Relaxed structures: Cmcm CaTi2O4(001) on P63/mmc TaS2(0001)

4 cells of CaTi2O4(001) on 6 of TaS2(0001), with [3-10] along [11-20]; the film is strained by −0.5% and −3.2% in the plane and +1.7% along its normal. The learned potential PET-MAD placed the film on the substrate, for up to three pairs of terminations. DFT then relaxed up to 6 Å on each side of the interface, with the rest of the substrate held and the rest of the film rigid, and the same atoms of each slab alone.

The interface (12 Ca, 48 O, 24 S, 12 Ta and 24 Ti atoms), relaxed in r2SCAN+rVV10:
120
Lattice="-6.6439 0 0 1.661 -8.6307 0 0 0 40.32" pbc="T T F"
S -4.988 -6.707 7.453
S -1.666 -6.707 7.453
S -3.327 -3.83 7.453
S -0.005 -3.83 7.453
S -4.988 -0.953 7.453
S -1.666 -0.953 7.453
Ta -1.664 -8.623 9.012
Ta 1.658 -8.623 9.012
Ta -3.325 -5.746 9.012
Ta -0.003 -5.746 9.012
Ta -4.986 -2.869 9.012
Ta -1.664 -2.869 9.012
S -4.984 -6.702 10.558
S -1.662 -6.702 10.558
S -3.323 -3.825 10.558
S -0.001 -3.825 10.558
S -4.984 -0.948 10.558
S -1.662 -0.948 10.558
S -3.3 -7.676 13.515
S 0.016 -7.649 13.471
S -4.948 -4.822 13.506
S -1.645 -4.772 13.498
S -3.315 -1.911 13.511
S 0.023 -1.928 13.471
Ta -1.596 -8.62 15.024
Ta -3.26 -5.753 15.036
Ta -0.013 -5.758 15.022
Ta -4.985 -2.903 15.014
Ta -1.635 -2.868 15.023
Ta -0.03 -0.024 14.997
S -3.313 -7.728 16.563
S 0.036 -7.641 16.625
S -4.955 -4.846 16.565
S -3.322 -1.926 16.613
S 0.019 -1.91 16.574
S -1.621 -4.747 16.672
Ca -1.644 -2.501 18.815
Ca -3.561 -0.153 18.788
Ca -4.028 -6.628 18.93
Ca 0.367 -4.675 18.924
O -1.828 -6.649 19.386
O -3.993 -4.503 19.433
O -1.443 -0.335 19.414
O -6.099 -2.515 19.459
O -3.801 -8.476 20.54
O 0.757 -6.337 20.569
O -1.357 -4.164 20.599
O -3.41 -1.993 20.567
Ti -5.455 -1.873 20.939
Ti 0.781 -8.365 20.957
Ti -1.328 -6.199 21.016
Ti -3.401 -4.01 20.997
O -1.087 -8.039 21.832
O -3.188 -5.875 21.831
O -5.256 -3.709 21.862
O -0.672 -1.554 21.853
Ti -3.072 -7.829 22.355
Ti -5.152 -5.662 22.365
Ti -0.582 -3.491 22.361
Ti -2.659 -1.344 22.355
O -5.086 -7.643 22.779
O -0.523 -5.481 22.79
O -2.6 -3.315 22.802
O -4.673 -1.166 22.782
O -2.642 -7.416 24.215
Ca -0.305 -7.3 24.214
O -4.718 -5.258 24.215
Ca -2.381 -5.142 24.214
O -0.15 -3.1 24.215
Ca -4.457 -2.985 24.214
O -2.227 -0.943 24.215
Ca 0.11 -0.827 24.214
O -5.133 -7.681 25.68
O -0.565 -5.523 25.68
O -2.641 -3.365 25.68
O -4.717 -1.208 25.68
Ti -3.069 -7.813 26.096
Ti -5.145 -5.655 26.096
Ti -0.578 -3.497 26.096
Ti -2.654 -1.34 26.096
O -1.157 -8.073 26.766
O -3.233 -5.916 26.766
O -5.31 -3.758 26.766
O -0.742 -1.6 26.766
Ti 0.753 -8.336 27.434
Ti -1.323 -6.179 27.434
Ti -3.399 -4.021 27.434
Ti -5.476 -1.863 27.434
O -3.825 -8.465 27.848
O 0.743 -6.307 27.848
O -1.333 -4.149 27.848
O -3.41 -1.992 27.848
Ca -4.068 -6.669 29.267
O -1.748 -6.563 29.3
Ca 0.5 -4.511 29.267
O -3.824 -4.405 29.3
Ca -1.577 -2.354 29.267
O -5.901 -2.248 29.3
Ca -3.653 -0.196 29.267
O -1.333 -0.09 29.3
O -3.848 -8.493 30.671
O 0.72 -6.336 30.671
O -1.356 -4.178 30.671
O -3.432 -2.02 30.671
Ti 0.732 -8.359 31.223
Ti -1.344 -6.202 31.223
Ti -3.42 -4.044 31.223
Ti -5.496 -1.886 31.223
O -1.216 -8.115 31.803
O -3.292 -5.958 31.803
O -5.368 -3.8 31.803
O -0.801 -1.642 31.803
Ti -3.193 -7.901 32.306
Ti -5.269 -5.743 32.306
Ti -0.701 -3.586 32.306
Ti -2.778 -1.428 32.306
O -5.062 -7.607 32.894
O -0.494 -5.449 32.894
O -2.57 -3.291 32.894
O -4.646 -1.134 32.894

The strained slab of Cmcm CaTi2O4(001) alone (12 Ca, 48 O and 24 Ti atoms), relaxed in r2SCAN+rVV10:
84
Lattice="-6.6439 0 0 1.661 -8.6307 0 0 0 26.88" pbc="T T F"
Ca -4.041 -6.7 6.523
Ca 0.527 -4.543 6.523
Ca -1.55 -2.385 6.523
Ca -3.626 -0.227 6.523
O -1.845 -6.687 6.673
O -3.921 -4.529 6.673
O -5.997 -2.372 6.673
O -1.43 -0.214 6.673
O -3.815 -8.502 7.92
O 0.753 -6.344 7.92
O -1.323 -4.187 7.92
O -3.4 -2.029 7.92
Ti 0.748 -8.376 8.36
Ti -1.329 -6.219 8.36
Ti -3.405 -4.061 8.36
Ti -5.481 -1.903 8.36
O -1.128 -8.079 9.136
O -3.204 -5.921 9.136
O -5.28 -3.764 9.136
O -0.712 -1.606 9.136
Ti -3.066 -7.838 9.739
Ti -5.142 -5.68 9.739
Ti -0.575 -3.522 9.739
Ti -2.651 -1.365 9.739
O -5.106 -7.681 10.133
O -0.539 -5.523 10.133
O -2.615 -3.365 10.133
O -4.691 -1.208 10.133
O -2.637 -7.436 11.59
Ca -0.3 -7.321 11.59
O -4.713 -5.279 11.59
Ca -2.377 -5.163 11.59
O -0.146 -3.121 11.59
Ca -4.453 -3.005 11.59
O -2.222 -0.963 11.59
Ca 0.115 -0.848 11.59
O -5.128 -7.702 13.056
O -0.56 -5.544 13.056
O -2.637 -3.386 13.056
O -4.713 -1.229 13.056
Ti -3.064 -7.833 13.471
Ti -5.141 -5.676 13.471
Ti -0.573 -3.518 13.471
Ti -2.649 -1.36 13.471
O -1.153 -8.094 14.141
O -3.229 -5.937 14.141
O -5.305 -3.779 14.141
O -0.737 -1.621 14.141
Ti 0.758 -8.357 14.809
Ti -1.319 -6.199 14.809
Ti -3.395 -4.042 14.809
Ti -5.471 -1.884 14.809
O -3.82 -8.485 15.223
O 0.748 -6.328 15.223
O -1.329 -4.17 15.223
O -3.405 -2.012 15.223
Ca -4.064 -6.69 16.642
Ca 0.504 -4.532 16.642
Ca -1.572 -2.374 16.642
Ca -3.648 -0.217 16.642
O -1.744 -6.584 16.676
O -3.82 -4.426 16.676
O -5.896 -2.268 16.676
O -1.328 -0.111 16.676
O -3.843 -8.514 18.046
O 0.725 -6.356 18.046
O -1.351 -4.199 18.046
O -3.428 -2.041 18.046
Ti 0.737 -8.38 18.598
Ti -1.339 -6.222 18.598
Ti -3.415 -4.065 18.598
Ti -5.492 -1.907 18.598
O -1.211 -8.136 19.179
O -3.288 -5.979 19.179
O -5.364 -3.821 19.179
O -0.796 -1.663 19.179
Ti -3.188 -7.922 19.682
Ti -5.264 -5.764 19.682
Ti -0.697 -3.606 19.682
Ti -2.773 -1.448 19.682
O -5.057 -7.628 20.27
O -0.489 -5.47 20.27
O -2.566 -3.312 20.27
O -4.642 -1.155 20.27

The interface (12 Ca, 48 O, 24 S, 12 Ta and 24 Ti atoms), relaxed in r2SCAN+rVV10:
120
Lattice="-6.6439 0 0 1.661 -8.6307 0 0 0 38.4" pbc="T T F"
S -4.988 -6.707 6.785
S -1.666 -6.707 6.785
S -3.327 -3.83 6.785
S -0.005 -3.83 6.785
S -4.988 -0.953 6.785
S -1.666 -0.953 6.785
Ta -1.664 -8.623 8.345
Ta 1.658 -8.623 8.345
Ta -3.325 -5.746 8.345
Ta -0.003 -5.746 8.345
Ta -4.986 -2.869 8.345
Ta -1.664 -2.869 8.345
S -4.984 -6.702 9.89
S -1.662 -6.702 9.89
S -3.323 -3.825 9.89
S -0.001 -3.825 9.89
S -4.984 -0.948 9.89
S -1.662 -0.948 9.89
S -3.333 -7.645 12.796
S -5.033 -4.759 12.81
S -1.625 -4.757 12.836
S -3.298 -1.884 12.771
S 0.006 -7.623 12.868
S -0.045 -1.851 12.851
Ta -1.666 -8.62 14.339
Ta -3.326 -5.704 14.284
Ta -4.974 -2.807 14.284
Ta -4.981 -8.566 14.384
Ta -0.015 -5.733 14.413
Ta -1.704 -2.858 14.383
S -3.277 -7.558 15.849
S -4.942 -4.689 15.859
S -3.373 -1.896 15.869
S 0.026 -1.883 15.927
S -0.016 -7.681 16.021
S -1.717 -4.836 15.978
O -2.349 -8.501 18.13
O -4.531 -6.314 18.102
O 0.041 -4.106 18.116
O -1.962 -1.961 18.146
Ti -2.595 -6.513 18.176
Ti -4.615 -4.339 18.34
Ti -0.414 -8.605 18.377
Ti -0.049 -2.189 18.372
O -0.66 -6.736 19.143
O -2.702 -4.629 19.126
O -4.761 -2.445 19.119
O -0.159 -0.298 19.146
Ti -5.298 -6.978 19.681
Ti -0.737 -4.818 19.671
Ti -2.795 -2.653 19.683
Ti -4.833 -0.482 19.69
O -3.225 -7.134 20.096
O -5.326 -4.965 20.125
O -0.745 -2.832 20.177
O -2.795 -0.653 20.177
Ca -1.391 -7.473 21.541
Ca -3.474 -5.339 21.516
Ca -5.543 -3.17 21.549
O 0.948 -7.364 21.598
O -1.138 -5.21 21.6
O -3.216 -3.065 21.596
Ca -0.966 -1.007 21.554
O -5.271 -0.896 21.598
O -3.2 -7.094 23.028
O -5.276 -4.936 23.028
O -0.708 -2.779 23.028
O -2.785 -0.621 23.028
Ti -5.264 -6.964 23.442
Ti -0.696 -4.806 23.442
Ti -2.773 -2.649 23.442
Ti -4.849 -0.491 23.442
O -0.533 -6.703 24.111
O -2.609 -4.545 24.111
O -4.685 -2.387 24.111
O -0.118 -0.23 24.111
Ti -0.367 -8.598 24.782
Ti -2.443 -6.44 24.782
Ti -4.519 -4.283 24.782
Ti 0.048 -2.125 24.782
O -2.431 -8.468 25.195
O -4.507 -6.31 25.195
O 0.061 -4.152 25.195
O -2.015 -1.995 25.195
O 0.06 -8.203 26.662
Ca -4.247 -8.088 26.662
O -2.016 -6.046 26.662
Ca 0.321 -5.93 26.662
O -4.093 -3.888 26.662
Ca -1.756 -3.772 26.662
O -6.169 -1.73 26.662
Ca -3.832 -1.615 26.662
O -2.421 -8.455 28.114
O -4.497 -6.297 28.114
O 0.071 -4.139 28.114
O -2.006 -1.982 28.114
Ti -0.37 -8.6 28.506
Ti -2.447 -6.442 28.506
Ti -4.523 -4.284 28.506
Ti 0.045 -2.127 28.506
O -0.524 -6.702 29.154
O -2.6 -4.545 29.154
O -4.677 -2.387 29.154
O -0.109 -0.229 29.154
Ti -5.269 -6.984 29.884
Ti -0.702 -4.827 29.884
Ti -2.778 -2.669 29.884
Ti -4.854 -0.511 29.884
O -3.192 -7.108 30.316
O -5.269 -4.951 30.316
O -0.701 -2.793 30.316
O -2.777 -0.635 30.316
Ca -1.312 -7.43 31.642
O 0.875 -7.426 31.603
Ca -3.389 -5.272 31.642
O -1.201 -5.268 31.603
Ca -5.465 -3.115 31.642
O -3.277 -3.11 31.603
O -5.354 -0.953 31.603
Ca -0.897 -0.957 31.642

The strained slab of Cmcm CaTi2O4(001) alone (12 Ca, 48 O and 24 Ti atoms), relaxed in r2SCAN+rVV10:
84
Lattice="-6.6439 0 0 1.661 -8.6307 0 0 0 26.88" pbc="T T F"
O -2.371 -8.4 6.579
O -4.447 -6.243 6.579
O 0.121 -4.085 6.579
O -1.956 -1.927 6.579
Ti -2.584 -6.54 7.157
Ti -4.659 -4.382 7.157
Ti -0.092 -2.225 7.157
Ti -2.168 -0.067 7.157
O -0.602 -6.753 7.708
O -2.678 -4.595 7.708
O -4.754 -2.437 7.708
O -0.186 -0.28 7.708
Ti -5.296 -6.992 8.28
Ti -0.728 -4.835 8.28
Ti -2.804 -2.677 8.28
Ti -4.881 -0.519 8.28
O -3.231 -7.131 8.826
O -5.307 -4.973 8.825
O -0.739 -2.816 8.826
O -2.816 -0.658 8.825
Ca -1.38 -7.469 10.227
O 0.939 -7.366 10.203
Ca -3.456 -5.312 10.227
O -1.137 -5.208 10.203
Ca -5.532 -3.154 10.227
O -3.213 -3.05 10.203
Ca -0.965 -0.996 10.227
O -5.29 -0.893 10.203
O -3.208 -7.098 11.656
O -5.284 -4.94 11.656
O -0.717 -2.782 11.656
O -2.793 -0.625 11.656
Ti -5.272 -6.968 12.07
Ti -0.705 -4.81 12.07
Ti -2.781 -2.652 12.07
Ti -4.857 -0.495 12.07
O -0.541 -6.706 12.739
O -2.617 -4.549 12.739
O -4.694 -2.391 12.739
O -0.126 -0.233 12.739
Ti -0.375 -8.601 13.41
Ti -2.451 -6.444 13.41
Ti -4.528 -4.286 13.41
Ti 0.04 -2.128 13.41
O -2.439 -8.471 13.823
O -4.515 -6.314 13.823
O 0.052 -4.156 13.823
O -2.024 -1.998 13.823
O 0.052 -8.207 15.29
Ca -4.255 -8.091 15.29
O -2.025 -6.049 15.29
Ca 0.312 -5.934 15.29
O -4.101 -3.892 15.29
Ca -1.764 -3.776 15.29
O -6.177 -1.734 15.29
Ca -3.84 -1.618 15.29
O -2.429 -8.458 16.742
O -4.505 -6.301 16.742
O 0.062 -4.143 16.742
O -2.014 -1.985 16.742
Ti -0.379 -8.603 17.134
Ti -2.455 -6.446 17.134
Ti -4.531 -4.288 17.134
Ti 0.037 -2.13 17.134
O -0.532 -6.706 17.782
O -2.608 -4.548 17.782
O -4.685 -2.391 17.782
O -0.117 -0.233 17.782
Ti -5.278 -6.988 18.512
Ti -0.71 -4.83 18.512
Ti -2.786 -2.672 18.512
Ti -4.862 -0.515 18.512
O -3.201 -7.112 18.944
O -5.277 -4.954 18.944
O -0.709 -2.797 18.944
O -2.785 -0.639 18.944
O 0.867 -7.429 20.231
O -1.21 -5.272 20.231
O -3.286 -3.114 20.231
O -5.362 -0.956 20.231
Ca -1.321 -7.434 20.27
Ca -3.397 -5.276 20.27
Ca -5.473 -3.118 20.27
Ca -0.905 -0.961 20.27
